Relaxed crystal structures

Ta3AlC2 (P63/mmc), relaxed in r2SCAN+rVV10:
{"group": "P6_3/mmc", "cell": {"a": 3.082, "c": 19.156}, "sites": [["Ta", "2a", 0, 0, 0], ["Ta", "4f", "1/3", "2/3", 0.1343], ["Al", "2b", 0, 0, 0.25], ["C", "4f", "1/3", "2/3", 0.5682]]}

AlTa2CS2 (P63/mmc), relaxed in r2SCAN+rVV10:
{"group": "P6_3/mmc", "cell": {"a": 3.264, "c": 18.918}, "sites": [["C", "2a", 0, 0, 0], ["Ta", "4f", "1/3", "2/3", 0.0594], ["Al", "2b", 0, 0, 0.25], ["S", "4f", "1/3", "2/3", 0.653]]}

AlTa2CS2 (P63/mmc), relaxed in r2SCAN+rVV10:
{"group": "P6_3/mmc", "cell": {"a": 3.156, "c": 19.532}, "sites": [["C", "2a", 0, 0, 0], ["Ta", "4f", "1/3", "2/3", 0.0648], ["Al", "2d", "1/3", "2/3", 0.75], ["S", "4e", 0, 0, 0.1567]]}

V2Al3C (P63/mmc), relaxed in r2SCAN+rVV10:
{"group": "P6_3/mmc", "cell": {"a": 2.877, "c": 22.313}, "sites": [["C", "2a", 0, 0, 0], ["V", "4f", "1/3", "2/3", 0.0503], ["Al", "2b", 0, 0, 0.25], ["Al", "4f", "1/3", "2/3", 0.6462]]}

LiV2Al2C (P63/mmc), relaxed in r2SCAN+rVV10:
{"group": "P6_3/mmc", "cell": {"a": 2.87, "c": 22.54}, "sites": [["C", "2a", 0, 0, 0], ["V", "4f", "1/3", "2/3", 0.0501], ["Li", "2b", 0, 0, 0.25], ["Al", "4f", "1/3", "2/3", 0.646]]}

CdAl (P63/mmc), relaxed in r2SCAN:
{"group": "P6_3/mmc", "cell": {"a": 2.921, "c": 31.202}, "sites": [["Al", "2a", 0, 0, 0], ["Al", "4f", "1/3", "2/3", 0.0721], ["Cd", "2b", 0, 0, 0.25], ["Cd", "4f", "1/3", "2/3", 0.6551]]}

Ti2Cd3Al (Cmcm), relaxed in r2SCAN:
{"group": "Cmcm", "cell": {"a": 2.95, "b": 5.306, "c": 29.065}, "sites": [["Ti", "8f", 0, 0.3682, 0.174], ["Cd", "4a", 0, 0, 0], ["Cd", "8f", 0, 0.3173, 0.5899], ["Al", "4c", 0, 0.0447, 0.25]]}

V2ZnAl2C (P63/mmc), relaxed in r2SCAN+rVV10:
{"group": "P6_3/mmc", "cell": {"a": 2.863, "c": 22.027}, "sites": [["C", "2a", 0, 0, 0], ["V", "4f", "1/3", "2/3", 0.0515], ["Zn", "2b", 0, 0, 0.25], ["Al", "4f", "1/3", "2/3", 0.6488]]}

Ag2Cd3Al (P63/mmc), relaxed in r2SCAN+rVV10:
{"group": "P6_3/mmc", "cell": {"a": 3.009, "c": 28.183}, "sites": [["Al", "2a", 0, 0, 0], ["Ag", "4f", "1/3", "2/3", 0.0751], ["Cd", "2b", 0, 0, 0.25], ["Cd", "4f", "1/3", "2/3", 0.6596]]}

CdAl (P63/mmc), relaxed in r2SCAN+rVV10:
{"group": "P6_3/mmc", "cell": {"a": 2.914, "c": 30.812}, "sites": [["Al", "2a", 0, 0, 0], ["Al", "4f", "1/3", "2/3", 0.0731], ["Cd", "2b", 0, 0, 0.25], ["Cd", "4f", "1/3", "2/3", 0.6564]]}

HgZn2Al3 (P63/mmc), relaxed in r2SCAN:
{"group": "P6_3/mmc", "cell": {"a": 2.909, "c": 27.482}, "sites": [["Al", "2a", 0, 0, 0], ["Al", "4f", "1/3", "2/3", 0.0819], ["Hg", "2b", 0, 0, 0.25], ["Zn", "4f", "1/3", "2/3", 0.66]]}

NaAl2O2N (P63/mmc), relaxed in r2SCAN:
{"group": "P6_3/mmc", "cell": {"a": 2.858, "c": 15.313}, "sites": [["N", "2a", 0, 0, 0], ["Al", "4f", "1/3", "2/3", 0.0761], ["Na", "2b", 0, 0, 0.25], ["O", "4f", "1/3", "2/3", 0.6417]]}

CuZn3Al2 (P63/mmc), relaxed in r2SCAN+rVV10:
{"group": "P6_3/mmc", "cell": {"a": 2.795, "c": 25.052}, "sites": [["Cu", "2a", 0, 0, 0], ["Al", "4f", "1/3", "2/3", 0.0789], ["Zn", "2b", 0, 0, 0.25], ["Zn", "4f", "1/3", "2/3", 0.6664]]}

ZnAl (P63/mmc), relaxed in r2SCAN:
{"group": "P6_3/mmc", "cell": {"a": 2.811, "c": 26.577}, "sites": [["Al", "2a", 0, 0, 0], ["Al", "4f", "1/3", "2/3", 0.0864], ["Zn", "2b", 0, 0, 0.25], ["Zn", "4f", "1/3", "2/3", 0.6698]]}

Zn5Al (P63/mmc), relaxed in r2SCAN+rVV10:
{"group": "P6_3/mmc", "cell": {"a": 2.722, "c": 26.934}, "sites": [["Al", "2a", 0, 0, 0], ["Zn", "4f", "1/3", "2/3", 0.0861], ["Zn", "2b", 0, 0, 0.25], ["Zn", "4f", "1/3", "2/3", 0.6686]]}

CdAl (P-3m1), relaxed in r2SCAN+rVV10:
{"group": "P-3m1", "cell": {"a": 2.905, "c": 30.845}, "sites": [["Al", "2d", "1/3", "2/3", 0.0364], ["Al", "2c", 0, 0, 0.1093], ["Al", "2d", "1/3", "2/3", 0.8172], ["Cd", "2d", "1/3", "2/3", 0.2664], ["Cd", "2d", "1/3", "2/3", 0.6404], ["Cd", "2d", "1/3", "2/3", 0.4533]]}

CdAl (P4/nmm), relaxed in r2SCAN+rVV10:
{"group": "P4/nmm", "origin": 2, "cell": {"a": 2.984, "c": 25.059}, "sites": [["Al", "2c", 0.25, 0.25, 0.0375], ["Al", "2c", 0.25, 0.25, 0.8882], ["Al", "2c", 0.25, 0.25, 0.1864], ["Cd", "2c", 0.25, 0.25, 0.7282], ["Cd", "2c", 0.25, 0.25, 0.3635], ["Cd", "2c", 0.25, 0.25, 0.5454]]}
